Relaxed structures from a DFT study of the aqueous equilibrium [MoF(H2O)5]²⁺ ⇌ [MoF(OH)(H2O)4]⁺ + H⁺

They can include metastable forms and fragments. Learned potentials proposed many of the starting structures.

A dissolved species (1 F, 10 H, 1 Mo and 5 O atoms, charge +2, quartet), relaxed in B3LYP-D4 in a continuum of water:
17
pbc="F F F"
Mo 0.227 0.164 0.301
F 1.394 0.922 1.698
O 1.816 -1.123 -0.362
O -0.406 -1.409 1.633
O -1.097 -0.629 -1.241
O -1.384 1.418 0.975
O 0.871 1.711 -1.053
H 2.733 -0.822 -0.234
H 1.766 -1.485 -1.264
H -1.357 -1.615 1.672
H 0.057 -2.262 1.553
H -0.977 -0.305 -2.151
H -1.204 -1.594 -1.306
H -2.287 1.186 0.695
H -1.433 1.634 1.923
H 0.609 2.625 -0.841
H 0.672 1.583 -1.998

A dissolved species (1 F, 10 H, 1 Mo and 5 O atoms, charge +2, quartet), relaxed in B3LYP-D4 in a continuum of water:
17
pbc="F F F"
Mo 0.401 0.006 -0.083
F 2.327 0.167 -0.466
O -0.054 0.32 -2.166
O -1.729 -0.213 0.339
O 0.853 -0.304 2
O 0.504 -2.115 -0.429
O 0.294 2.132 0.24
H 0.107 -0.314 2.626
H -2.035 -0.061 1.25
H 0.007 1.232 -2.501
H -0.338 -2.604 -0.429
H 1.033 2.558 0.708
H 1.004 -2.425 -1.205
H -2.364 0.241 -0.242
H -0.896 -0.038 -2.497
H -0.523 2.489 0.63
H 1.409 -1.071 2.225

A dissolved species (1 F, 10 H, 1 Mo and 5 O atoms, charge +2, quartet), relaxed in B3LYP-D4 in a continuum of water:
17
pbc="F F F"
Mo 0.162 -0.222 -0.289
F 1.074 -1.361 -1.612
O -1.498 -1.596 -0.237
O 1.809 1.165 -0.324
O 1.125 -1.314 1.298
O -0.885 1.047 1.146
O -0.791 0.868 -1.885
H -1.814 -1.945 -1.09
H -2.292 -1.322 0.256
H 1.772 1.913 0.297
H 2.705 0.79 -0.247
H 1.056 -2.285 1.277
H 0.921 -1.044 2.211
H -1.26 0.628 1.94
H -0.436 1.855 1.451
H -1.431 1.556 -1.631
H -0.216 1.267 -2.562

A dissolved species with 12 outer waters (1 F, 34 H, 1 Mo and 17 O atoms, charge +2, quartet), relaxed in B3LYP-D4 in a continuum of water:
53
pbc="F F F"
Mo 1.082 1.075 0.419
F 2.967 1.691 0.201
O 0.498 2.067 -1.39
O -0.977 0.414 0.733
O 1.652 0.019 2.217
O 1.489 -0.695 -0.754
O 0.678 2.871 1.54
H 0.923 -0.547 2.57
H -1.044 -0.223 1.487
H -0.262 2.721 -1.327
H 1.217 -1.548 -0.311
H 1.078 2.828 2.454
H 1.013 -0.653 -1.633
H -1.446 -0.01 -0.054
H 0.262 1.407 -2.095
H -0.291 3.042 1.649
H 2.487 -0.55 2.156
O -2.019 2.885 1.388
H -2.711 3.006 2.054
H -1.92 1.918 1.243
O 0.798 -2.951 0.497
H 0.932 -2.815 1.449
H 1.374 -3.698 0.266
O 0.129 -0.779 -5.505
H -0.01 -1.723 -5.684
H -0.535 -0.328 -6.05
O -1.475 3.813 -1.134
H -1.836 3.573 -0.248
H -2.202 3.663 -1.757
O 1.922 2.322 3.839
H 1.383 2.306 4.645
H 1.925 1.397 3.512
O 4.232 -1.276 -0.683
H 3.294 -1.06 -0.874
H 4.395 -2.12 -1.131
O -1.825 -3.3 -0.413
H -2.405 -3.552 0.322
H -0.926 -3.23 -0.018
O -0.694 -1.216 2.895
H -1.103 -0.956 3.736
H -0.873 -2.165 2.802
O -2.145 -0.748 -1.299
H -2.147 -1.698 -1.018
H -3.082 -0.48 -1.459
O 3.859 -1.369 2.018
H 3.761 -2.289 2.308
H 4.062 -1.418 1.049
O -4.729 0.061 -1.751
H -4.835 0.469 -2.625
H -5.01 0.748 -1.126
O -0.018 -0.123 -2.846
H -0.888 -0.398 -2.466
H -0.002 -0.376 -3.8

A dissolved species with 12 outer waters (1 F, 34 H, 1 Mo and 17 O atoms, charge +2, quartet), relaxed in B3LYP-D4 in a continuum of water:
53
pbc="F F F"
Mo 0.4 -0.241 -1.285
F 1.884 0.769 -2.203
O -1.051 0.586 -2.688
O -1.2 -1.362 -0.307
O 1.776 -1.067 0.109
O 0.775 -1.917 -2.581
O 0.013 1.507 -0.104
H 1.658 -0.785 1.063
H -1.213 -1.24 0.689
H -0.92 1.576 -2.75
H 0.351 -2.753 -2.26
H 0.715 1.823 0.533
H 0.434 -1.744 -3.503
H -2.084 -1.046 -0.62
H -1.969 0.466 -2.328
H -0.877 1.535 0.361
H 1.878 -2.065 0.106
O 2.002 -3.712 0.037
H 2.031 -4.117 0.918
H 1.127 -3.962 -0.338
O 1.378 -0.167 2.57
H 1.647 0.762 2.39
H 1.95 -0.504 3.302
O 3.728 1.77 -0.54
H 4.156 2.535 -0.953
H 3.091 1.431 -1.214
O -0.468 3.164 -2.385
H -1.215 3.777 -2.297
H -0.247 2.894 -1.47
O 2.963 -1.105 4.597
H 2.469 -1.315 5.406
H 3.424 -1.93 4.374
O -1.23 -0.793 2.277
H -0.29 -0.567 2.503
H -1.53 -1.431 2.942
O -3.26 3.616 2.366
H -4.146 3.513 2.749
H -2.701 3.879 3.114
O -3.256 0.138 -1.206
H -3.153 0.709 -0.404
H -4.205 0.022 -1.361
O -0.252 -1.017 -4.871
H -0.72 -0.356 -4.319
H -0.952 -1.539 -5.295
O -0.447 -3.88 -1.191
H -0.964 -3.154 -0.778
H -1.08 -4.559 -1.469
O -2.364 1.405 1.03
H -2.153 0.684 1.662
H -2.691 2.175 1.557
O 2.013 2.255 1.475
H 2.044 3.168 1.8
H 2.732 2.168 0.791

A dissolved species (1 F, 9 H, 1 Mo and 5 O atoms, charge +1, quartet), relaxed in B3LYP-D4 in a continuum of water:
16
pbc="F F F"
Mo -0.406 0.263 -0.229
F -2.101 0.544 -1.248
O 0.755 0.761 -2.001
O 1.456 -0.187 0.863
O -0.379 2.186 0.364
O -0.427 -1.858 -0.931
O -1.552 -0.296 1.535
H 1.306 0.058 -2.385
H 1.322 1.549 -1.939
H 2.271 0.235 0.54
H 1.446 -0.044 1.825
H 0.381 2.411 0.922
H 0.115 -2.5 -0.441
H -1.29 -2.284 -1.066
H -1.377 -1.173 1.918
H -1.521 0.335 2.276

A dissolved species (1 F, 9 H, 1 Mo and 5 O atoms, charge +1, quartet), relaxed in B3LYP-D4 in a continuum of water:
16
pbc="F F F"
Mo 0.098 0.352 -0.386
F -0.242 1.428 -2.033
O -0.141 2.147 0.824
O 2.08 0.674 -0.513
O 0.278 -1.449 -1.597
O -2.105 0.02 -0.214
O 0.346 -0.829 1.462
H -2.637 0.083 -1.026
H 0.679 2.518 1.194
H -0.774 2.099 1.562
H 2.594 0.222 0.174
H 1.156 -1.869 -1.607
H -0.363 -2.163 -1.436
H -2.411 -0.781 0.243
H 1.152 -0.658 1.98
H 0.292 -1.796 1.372

A dissolved species (1 F, 9 H, 1 Mo and 5 O atoms, charge +1, quartet), relaxed in B3LYP-D4 in a continuum of water:
16
pbc="F F F"
Mo -0.091 -0.192 -0.514
F -0.54 -1.681 -1.766
O -2.154 0.493 -0.582
O 0.379 1.412 0.929
O 0.403 1.01 -2.051
O -0.676 -1.508 1.193
O 1.965 -0.9 -0.4
H -2.309 1.375 -0.961
H -2.661 0.461 0.248
H -0.263 1.564 1.643
H 1.25 1.369 1.359
H 0.662 1.904 -1.778
H -0.185 -1.411 2.027
H -0.734 -2.465 1.028
H 2.621 -0.347 -0.858
H 2.332 -1.083 0.482

A dissolved species (1 F, 9 H, 1 Mo and 5 O atoms, charge +1, quartet), relaxed in B3LYP-D4 in a continuum of water:
16
pbc="F F F"
Mo -0.484 -0.249 -0.151
F -2.276 -0.979 0.345
O 0.46 -2.078 0.555
O 1.498 0.592 -0.635
O -0.627 -1.009 -2.009
O -1.414 1.608 -0.803
O -0.357 0.62 1.905
H 1.07 -2 1.309
H 0.919 -2.615 -0.114
H 1.634 1.54 -0.466
H 2.274 0.139 -0.262
H 0.142 -0.816 -2.567
H -1.246 2.4 -0.263
H -1.263 1.871 -1.727
H -0.856 0.181 2.614
H 0.527 0.795 2.268

A dissolved species with 12 outer waters (1 F, 33 H, 1 Mo and 17 O atoms, charge +1, quartet), relaxed in B3LYP-D4 in a continuum of water:
52
pbc="F F F"
Mo -0.796 -0.918 -0.958
F -1.495 -2.216 -2.321
O -2.693 0.104 -0.924
O -0.09 0.525 0.531
O -0.144 0.29 -2.504
O -1.485 -2.318 0.614
O 1.097 -2 -0.927
H -2.673 1.075 -1.172
H -3.185 -0.006 -0.076
H -0.622 0.579 1.373
H 0.872 0.519 0.806
H 0.077 1.185 -2.201
H -1.015 -2.199 1.496
H -1.235 -3.234 0.326
H 1.748 -1.56 -1.542
H 1.535 -2.034 -0.031
O 2.198 -1.925 1.512
H 2.483 -0.976 1.466
H 2.989 -2.444 1.722
O -0.305 -4.54 -0.42
H 0.161 -5.101 0.219
H 0.372 -3.917 -0.749
O 0.206 2.882 -0.893
H 0.271 3.707 -0.388
H 0.034 2.174 -0.231
O 2.422 -0.476 -2.704
H 1.476 -0.186 -2.828
H 2.799 0.285 -2.216
O 2.486 0.701 1.2
H 2.793 1.163 0.383
H 2.565 1.346 1.944
O -2.493 2.595 -1.84
H -2.393 2.257 -2.761
H -1.578 2.817 -1.564
O -3.615 -0.724 1.491
H -4.51 -0.978 1.761
H -3.138 -1.554 1.285
O 2.871 1.921 -1.215
H 3.517 2.625 -1.376
H 1.99 2.361 -1.219
O -0.202 -1.974 2.902
H 0.711 -1.921 2.536
H -0.481 -1.052 3.074
O -1.531 0.511 2.777
H -2.402 0.168 2.467
H -1.713 1.326 3.268
O -2.042 1.145 -4.168
H -1.615 1.55 -4.937
H -1.298 0.751 -3.626
O 2.651 2.458 3.3
H 2.031 3.198 3.203
H 2.394 2.037 4.135

A dissolved species with 12 outer waters (1 F, 33 H, 1 Mo and 17 O atoms, charge +1, quartet), relaxed in B3LYP-D4 in a continuum of water:
52
pbc="F F F"
Mo -0.504 -0.351 -0.511
F -1.118 -1.499 -2.076
O -2.373 0.692 -0.535
O 0.14 0.939 1.101
O 0.37 1.01 -1.812
O -1.385 -1.791 0.869
O 1.356 -1.483 -0.464
H -2.368 1.601 -0.958
H -2.818 0.776 0.356
H -0.322 0.879 1.978
H 1.12 0.966 1.275
H 0.123 1.925 -1.609
H -0.977 -1.847 1.771
H -1.479 -2.736 0.557
H 2.088 -0.94 -0.852
H 1.666 -1.703 0.453
O -2.396 3.065 -1.719
H -2.325 2.891 -2.695
H -1.615 3.594 -1.497
O 4.176 2.924 2.585
H 3.682 3.76 2.575
H 4.353 2.758 3.525
O -1.194 0.612 3.412
H -0.978 1.141 4.194
H -0.844 -0.298 3.577
O 2.922 0.539 -1.359
H 3.513 0.609 -2.123
H 2.015 0.859 -1.65
O -1.544 -4.343 0.095
H -2.455 -4.65 -0.026
H -1.147 -4.342 -0.814
O -0.112 0.787 -4.406
H 0.657 1.155 -4.867
H 0.11 0.849 -3.429
O -0.149 -1.867 3.28
H 0.792 -1.847 2.97
H -0.237 -2.638 3.861
O 2.269 -1.67 2.081
H 3.037 -2.219 2.302
H 2.604 -0.742 1.982
O -0.36 -3.998 -2.331
H -0.807 -4.393 -3.094
H -0.629 -3.044 -2.332
O -2.268 2.449 -4.362
H -1.466 1.87 -4.46
H -2.106 3.21 -4.939
O 2.8 0.879 1.383
H 3.296 1.619 1.809
H 3.052 0.862 0.432
O -3.484 0.795 1.889
H -3.956 1.617 2.087
H -2.725 0.769 2.518
